Relaxed structures: amorphous Fe72B22Hf6

A learned potential made each cell by melting and quenching, and DFT then relaxed it at 0 K.

A cell of the glass, with its volume free (22 B, 72 Fe and 6 Hf atoms), relaxed in r2SCAN:
100
Lattice="10.2978 0 0 0 10.2978 0 0 0 10.2978" pbc="T T T"
Fe 0.942 1.918 0.093
Fe 7.102 2.551 0.094
Fe 1.797 6.828 0.102
Fe 5.109 0.538 0.205
B 8.823 7.966 0.238
B 3.061 2.447 0.583
Fe 6.15 4.728 0.992
Fe 0.894 4.781 1.01
Fe 3.632 4.605 1.126
B 3.626 6.891 1.22
Hf 5.654 8.277 1.227
Fe 9.028 1.389 1.311
B 10.15 3.063 1.336
Fe 2.612 0.584 1.41
Fe 8.568 4.292 1.434
Fe 4.762 2.353 1.743
Fe 7.799 6.792 1.681
Fe 0.1 7.703 1.687
Fe 8.525 9.326 1.834
Fe 2.39 8.57 1.921
Fe 6.736 0.599 1.975
Fe 1.776 2.893 2.136
Fe 2.279 6.228 2.631
Fe 0.487 0.021 2.727
Fe 7.148 2.806 2.703
Fe 4.425 10.199 2.66
Fe 4.952 6.013 2.756
B 5.336 3.986 2.876
Fe 9.953 5.91 2.917
B 1.122 4.504 3.272
Fe 9.614 3.045 3.399
B 6.622 7.326 3.389
Fe 2.757 1.518 3.646
Fe 3.295 4.004 3.566
Fe 8.825 8.011 3.739
B 2.429 9.73 3.709
Fe 8.698 0.694 3.933
Hf 7.589 5.159 3.862
Fe 3.765 7.996 3.882
Fe 6.336 9.291 3.898
Fe 0.969 8.112 4.047
Fe 5.305 2.023 4.061
B 3.596 5.889 4.41
B 10.145 4.757 4.543
Fe 1.313 3.238 4.922
Fe 1.569 5.845 4.879
Fe 4.025 0.122 4.995
Fe 5.16 4.26 5.071
Fe 5.415 6.633 5.062
Fe 1.085 0.502 5.187
B 9.888 2.047 5.234
B 8.074 9.55 5.248
Fe 7.656 2.763 5.251
Fe 7.39 7.655 5.482
Fe 6.601 0.64 5.605
B 2.925 4.541 5.64
Fe 3.354 2.448 5.801
Fe 9.535 6.383 5.756
Fe 2.404 8.778 5.841
Fe 5.086 8.782 6.149
Fe 9.832 8.852 6.131
Fe 9.481 3.885 6.202
B 1.05 7.305 6.263
Fe 7.144 5.113 6.402
Fe 3.384 6.559 6.461
Fe 8.939 0.874 6.582
Fe 5.605 2.552 6.89
B 5.158 5.338 6.936
B 5.49 0.191 7.172
Fe 3.354 0.172 7.264
B 8.024 7.035 7.279
Fe 7.469 9.169 7.356
Hf 1.06 2.281 7.484
Fe 3.64 4.197 7.472
Fe 5.923 7.114 7.475
B 3.838 8.22 7.729
Fe 0.987 10.045 7.736
Hf 1.137 5.398 7.804
B 3.556 2.269 7.914
Fe 7.937 3.084 7.921
Fe 8.765 5.368 8.106
Fe 1.864 7.912 8.138
B 9.306 9.733 8.158
Fe 9.677 7.703 8.416
Fe 6.843 1.038 8.516
B 4.794 1.109 8.473
Fe 6.204 4.623 8.642
Fe 5.435 9.069 8.819
Fe 9.203 1.255 9.038
Hf 4.16 6.174 9.219
Fe 2.9 0.993 9.391
Fe 2.356 3.698 9.436
Fe 7.252 6.95 9.422
Fe 4.724 3.002 9.59
Fe 9.755 3.632 9.561
B 7.857 4.729 9.855
Fe 3.246 8.876 9.904
Fe 7.769 9.619 9.869
Fe 9.57 6.084 10.257
Hf 0.461 9.589 10.29

A cell of the glass, with its volume free (22 B, 72 Fe and 6 Hf atoms), relaxed in r2SCAN:
100
Lattice="10.3055 0 0 0 10.3055 0 0 0 10.3055" pbc="T T T"
Fe 7.187 1.058 0.089
Fe 1.183 10.275 0.178
B 3.128 0.679 0.276
Fe 7.836 6.024 0.413
Fe 9.837 1.783 0.591
B 4.118 1.943 0.851
Fe 3.356 6.73 0.924
Fe 1.029 7.751 0.913
B 9.193 7.679 1.045
Fe 5.403 8.054 0.983
Fe 3.889 3.937 1.079
Fe 5.048 0.138 1.183
Fe 8.162 3.554 1.178
Fe 5.719 5.488 1.21
Fe 8.988 9.849 1.225
Fe 5.928 2.557 1.583
Fe 1.667 4.841 1.552
B 6.899 9.568 1.663
B 10.261 3.581 1.848
Fe 9.713 5.756 1.941
B 7.928 1.476 1.953
Hf 1.956 2.097 1.994
Hf 3.038 9.286 2.341
Fe 7.498 7.582 2.371
B 3.829 5.45 2.467
Fe 0.537 10.192 2.58
B 6.402 0.763 2.714
Fe 9.623 1.87 3.05
B 9.127 3.995 3.125
B 2.883 4.205 3.085
Fe 7.37 5.058 3.057
Fe 4.645 7.108 3.196
Fe 9.85 8.109 3.157
Fe 5.135 4.04 3.318
Fe 8.12 10.098 3.327
Hf 1.787 6.546 3.354
Fe 4.547 1.34 3.514
Fe 5.758 9.125 3.46
Fe 7.203 2.621 3.681
Fe 0.816 3.861 3.782
Fe 1.905 0.901 4.348
B 1.437 9.123 4.331
Fe 9.55 5.928 4.405
Fe 2.985 2.981 4.566
Fe 6.362 6.43 4.656
B 0.099 1.725 4.935
Fe 9.789 10.059 4.868
B 6.424 4.343 5.034
Fe 4.082 5.313 4.988
Fe 3.792 9.715 4.974
Fe 9.055 3.312 5.104
Fe 8.022 8.116 5.069
Fe 2.813 7.623 5.297
Hf 6.633 0.416 5.434
Fe 5.13 2.89 5.536
Fe 0.442 7.903 5.644
Fe 1.512 5.239 5.744
Fe 7.993 5.283 5.989
Fe 5.256 7.969 6.031
Fe 1.255 2.734 6.195
Fe 3.577 1.308 6.414
B 3.156 3.792 6.422
Fe 1.119 0.057 6.528
Fe 9.235 1.426 6.747
Fe 7.176 3.019 6.864
Fe 3.56 6.122 7.129
B 1.631 6.912 7.084
B 6.827 8.949 7.124
Fe 8.897 9.134 7.072
B 5.505 1.659 7.236
Fe 9.782 3.96 7.224
Fe 5.799 5.191 7.164
Fe 9.83 6.412 7.176
Fe 2.969 8.636 7.364
Fe 7.339 7.02 7.479
Fe 4.997 9.865 7.632
B 2.559 2.573 7.745
Fe 4.49 3.331 7.961
Fe 7.166 0.67 8.061
Fe 1.966 4.523 8.061
Fe 0.779 8.559 8.397
Fe 2.496 0.509 8.457
Fe 0.635 2.096 8.519
Fe 8.038 4.978 8.505
Fe 4.982 7.574 8.655
Fe 8.492 2.58 8.941
Fe 9.458 0.224 8.967
Fe 2.124 6.722 9.146
Fe 4.862 1.324 9.278
Fe 4.355 5.302 9.332
B 6.335 5.993 9.26
Fe 9.609 6.921 9.439
Fe 6.295 3.682 9.615
Hf 7.506 8.596 9.633
B 5.255 9.561 9.658
Fe 2.614 2.725 9.795
Hf 0.049 4.422 9.87
Fe 3.241 8.907 9.878
B 2.516 4.844 10.06
B 9.946 8.83 10.111

A cell of the glass, with its volume free (22 B, 72 Fe and 6 Hf atoms), relaxed in r2SCAN:
100
Lattice="10.2938 0 0 0 10.2938 0 0 0 10.2938" pbc="T T T"
Fe 9.64 0.496 0.014
Hf 2.765 3.351 0.086
Hf 9.634 7.842 0.199
Fe 2.402 5.987 0.314
Fe 5.648 0.3 0.445
Fe 5.173 4.862 0.674
Fe 0.094 5.13 0.747
B 3.058 0.886 0.755
B 3.03 7.912 0.76
Fe 7.804 5.352 0.978
Fe 5.426 7.931 0.984
Fe 0.537 2.384 1.105
Fe 6.962 2.542 1.122
Fe 1.472 9.583 1.14
Fe 7.873 10.238 1.418
B 8.887 1.863 1.563
Fe 4.471 2.218 1.708
Fe 7.663 7.711 1.862
B 6.179 6.191 2.031
B 3.798 4.392 2.091
B 9.419 6.241 2.168
Fe 4.026 6.511 2.26
Fe 1.622 7.326 2.338
B 6.299 9.226 2.324
Fe 9.059 3.909 2.437
Fe 1.59 4.361 2.375
Fe 10.029 0.343 2.528
Hf 3.883 9.536 2.46
Fe 2.148 1.395 2.654
Fe 6.128 0.893 2.899
Fe 9.781 8.178 3.018
Hf 6.145 3.876 3.225
B 1.284 9.403 3.401
Fe 8.251 1.676 3.585
Fe 7.925 5.96 3.617
Fe 5.905 7.564 3.667
Fe 0.35 2.811 3.845
Fe 3.36 3.504 3.774
Fe 7.65 9.463 3.958
Fe 4.273 1.441 4.123
Fe 0.04 5.604 4.107
Fe 2.558 5.827 4.1
B 0.919 0.8 4.262
Fe 3.598 7.884 4.435
B 1.625 4.156 4.763
Fe 2.672 10.048 4.82
Fe 8.423 3.647 4.941
Fe 4.756 5.511 4.873
Fe 9.991 9.737 4.998
B 4.816 3.16 5.243
Fe 1.253 7.737 5.152
Fe 8.875 7.673 5.234
Fe 5.335 9.675 5.157
Fe 6.372 1.64 5.32
Fe 2.13 2.115 5.312
B 6.869 8.238 5.608
Fe 6.819 6.186 5.748
B 5.161 7.494 5.724
Fe 9.831 1.676 5.884
B 1.554 5.563 5.907
Fe 3.266 4.164 6.23
Fe 8.919 5.457 6.262
B 7.917 2.154 6.472
Fe 0.489 3.836 6.467
Fe 6.368 3.813 6.494
Fe 3.214 6.743 6.529
Fe 7.652 10.074 6.518
Fe 4.177 1.464 6.604
B 10.278 8.515 6.653
Fe 1.368 0.09 6.787
Fe 3.661 9.01 6.789
Fe 0.365 6.569 7.274
Fe 5.973 7.993 7.521
Fe 5.138 5.737 7.623
Fe 8.354 7.641 7.569
Fe 8.538 3.645 7.672
B 7.3 5.598 7.687
Fe 2.252 2.471 7.799
Fe 5.33 10.195 8.011
B 3.036 0.235 8.073
Fe 2.351 5.257 8.135
Fe 9.533 9.795 8.058
Fe 10.025 1.832 8.271
Fe 4.582 3.53 8.292
Hf 1.754 8.294 8.608
Hf 7.137 1.597 8.755
Fe 0.544 3.972 8.93
Fe 8.979 5.589 8.997
Fe 6.743 4.259 9.233
Fe 4.099 1.463 9.295
B 3.977 5.205 9.32
B 0.758 6.091 9.312
Fe 4.127 7.206 9.314
B 5.548 8.735 9.422
Fe 7.523 9.26 9.39
Fe 1.581 0.823 9.479
Fe 6.843 6.822 9.56
Fe 3.639 9.489 9.909
B 5.385 2.823 10.149
Fe 8.899 3.213 10.192

A cell of the glass, with its volume free (22 B, 72 Fe and 6 Hf atoms), relaxed in r2SCAN:
100
Lattice="10.3149 0 0 0 10.3149 0 0 0 10.3149" pbc="T T T"
Fe 9.18 9.387 0.005
Fe 0.722 0.868 0.088
Fe 4.966 2.806 0.473
Fe 6.649 9.126 0.468
Fe 0.889 5.932 0.561
B 9.676 7.32 0.558
Fe 2.674 4.373 0.846
Fe 3.034 0.5 1.007
Fe 7.375 2.813 0.971
Fe 1.032 8.69 0.969
B 1.682 2.465 1.125
Fe 8.91 5.091 1.253
Fe 4.234 8.444 1.352
Fe 4.602 5.823 1.513
Fe 5.385 0.744 1.726
Fe 6.756 7.056 1.732
Fe 7.858 0.526 1.769
Fe 9.746 2.37 1.757
B 10.012 10.313 1.771
Fe 3.48 2.584 2.3
B 2.546 9.052 2.298
B 5.592 2.775 2.415
Fe 2.349 6.647 2.436
Fe 8.675 8.641 2.371
Fe 6.745 4.684 2.484
Fe 10.202 6.765 2.514
Fe 1.05 4.116 2.622
Fe 1.339 1.127 2.651
B 3.086 4.602 2.853
Fe 5.896 9.141 3.117
Fe 7.273 2.374 3.448
Fe 0.788 9.117 3.357
Fe 3.387 0.228 3.549
Fe 9.453 0.766 3.603
Fe 9.011 4.09 3.571
Fe 4.819 4.166 3.811
B 0.326 2.506 3.886
Fe 5.48 6.574 3.901
Fe 3.48 8.187 3.928
Fe 8.007 6.255 4.028
B 9.567 7.791 4.167
Fe 5.175 1.798 4.339
Fe 2.529 2.775 4.453
Fe 0.024 5.854 4.619
Fe 7.391 0.335 4.668
Fe 7.262 8.279 5.019
Fe 6.817 4.284 5.123
Hf 2.655 5.483 5.073
Fe 8.918 2.398 5.235
Fe 1.318 7.799 5.186
Fe 9.483 9.448 5.345
B 3.521 1.053 5.434
Fe 5.215 9.885 5.444
Fe 0.448 3.785 5.489
Hf 1.041 0.864 5.674
B 5.091 5.356 5.705
Fe 4.446 7.468 6.033
Fe 4.338 3.37 6.131
Fe 2.905 9.33 6.125
Fe 9.26 7.365 6.186
B 8.909 0.714 6.427
B 4.904 1.33 6.472
Fe 6.749 6.517 6.521
Fe 8.676 4.763 6.651
B 5.901 8.49 6.802
Hf 7.064 2.115 7.033
B 0.832 8.765 6.957
Fe 0.574 5.963 7.063
Fe 1.697 3.257 7.295
Fe 3.08 1.383 7.384
Fe 3.884 5.604 7.379
Fe 9.783 2.291 7.564
Fe 2.385 7.387 7.559
Fe 6.04 4.509 7.675
Hf 7.817 9.295 7.814
B 8.523 6.903 7.923
Fe 5.13 10.101 7.936
B 10.314 4.203 8.002
Fe 10.17 10.234 8.045
B 3.489 3.722 8.074
Fe 4.906 2.339 8.347
B 1.205 1.473 8.407
B 7.494 5.677 8.495
Fe 1.911 5.074 8.837
Fe 0.108 7.836 8.821
Hf 2.494 9.618 8.936
Fe 8.348 3.69 8.984
Hf 5.33 7.399 9.047
Fe 9.535 5.647 9.213
B 6.423 3.131 9.356
Fe 2.693 2.415 9.585
Fe 4.414 4.706 9.598
Fe 6.419 0.941 9.714
B 4.244 0.981 9.655
Fe 8.754 1.361 9.685
Fe 7.927 7.303 9.899
Fe 0.361 3.418 10.038
Fe 2.897 6.926 10.093
B 4.728 9.71 10.074
Fe 6.711 5.064 10.313
